Relaxed structures: Fm-3m Pt(100) on Fm-3m ErSb(100)

5 cells of Pt(100) on 2 of ErSb(100), with [031] along [001]; the film is strained by −1.7% and −1.7% in the plane and +2.6% along its normal. The learned potential PET-MAD placed the film on the substrate, for up to three pairs of terminations. DFT then relaxed up to 6 Å on each side of the interface, with the rest of the substrate held and the rest of the film rigid, and the same atoms of each slab alone.

The interface (Er8Pt30Sb8), relaxed in r2SCAN+rVV10:
46
Lattice="4.3272 4.3272 0 -4.3272 4.3272 0 0 0 35.84" pbc="T T F"
Sb -0.003 0.008 7.051
Sb -0.003 4.335 7.051
Er -2.168 2.173 7.316
Er 2.159 2.173 7.316
Er -0.001 0.006 10.228
Er -0.001 4.333 10.228
Sb -2.166 2.171 10.313
Sb 2.162 2.171 10.313
Sb -0.013 0.032 13.277
Er -2.173 2.197 13.348
Er 2.147 2.199 13.345
Sb -0.016 4.365 13.335
Sb -2.092 2.221 16.39
Sb 2.069 2.263 16.386
Er -4.311 4.31 16.365
Er -0.032 4.485 16.471
Pt 0.738 2.758 18.644
Pt -1.843 3.716 18.588
Pt -0.858 6.286 18.601
Pt 1.686 5.315 18.655
Pt -0.074 0.197 18.985
Pt -0.073 4.52 20.687
Pt -0.936 1.979 20.774
Pt 2.478 3.651 20.777
Pt -2.612 5.378 20.763
Pt 0.791 7.069 20.768
Pt -0.073 0.196 22.75
Pt 0.801 2.8 22.76
Pt -1.795 3.651 22.76
Pt 1.648 5.399 22.76
Pt -0.946 6.243 22.76
Pt -0.938 1.927 24.755
Pt 2.523 3.658 24.755
Pt -0.073 4.523 24.755
Pt -2.669 5.389 24.755
Pt 0.793 7.12 24.755
Pt -0.073 0.196 26.765
Pt 0.792 2.792 26.765
Pt -1.804 3.658 26.765
Pt 1.658 5.389 26.765
Pt -0.938 6.254 26.765
Pt -0.938 1.928 28.726
Pt 2.524 3.659 28.726
Pt -0.073 4.525 28.726
Pt -2.669 5.39 28.726
Pt 0.793 7.121 28.726

The strained slab of Fm-3m Pt(100) alone (Pt30), relaxed in r2SCAN+rVV10:
30
Lattice="4.3272 4.3272 0 -4.3272 4.3272 0 0 0 23.04" pbc="T T F"
Pt -0.089 0.235 6.565
Pt 0.776 2.831 6.565
Pt -1.82 3.696 6.565
Pt 1.642 5.427 6.565
Pt -0.955 6.293 6.565
Pt -0.955 1.965 8.52
Pt 2.507 3.696 8.52
Pt -0.089 4.561 8.52
Pt -2.686 5.427 8.52
Pt 0.776 7.158 8.52
Pt -0.09 0.234 10.516
Pt 0.776 2.83 10.516
Pt -1.821 3.695 10.516
Pt 1.641 5.426 10.516
Pt -0.955 6.292 10.516
Pt -0.955 1.964 12.523
Pt 2.507 3.695 12.523
Pt -0.09 4.56 12.523
Pt -2.686 5.426 12.523
Pt 0.776 7.157 12.523
Pt -0.09 0.233 14.533
Pt 0.775 2.829 14.533
Pt -1.821 3.695 14.533
Pt 1.641 5.426 14.533
Pt -0.955 6.291 14.533
Pt -0.955 1.965 16.493
Pt 2.507 3.696 16.493
Pt -0.09 4.561 16.493
Pt -2.686 5.427 16.493
Pt 0.776 7.158 16.493
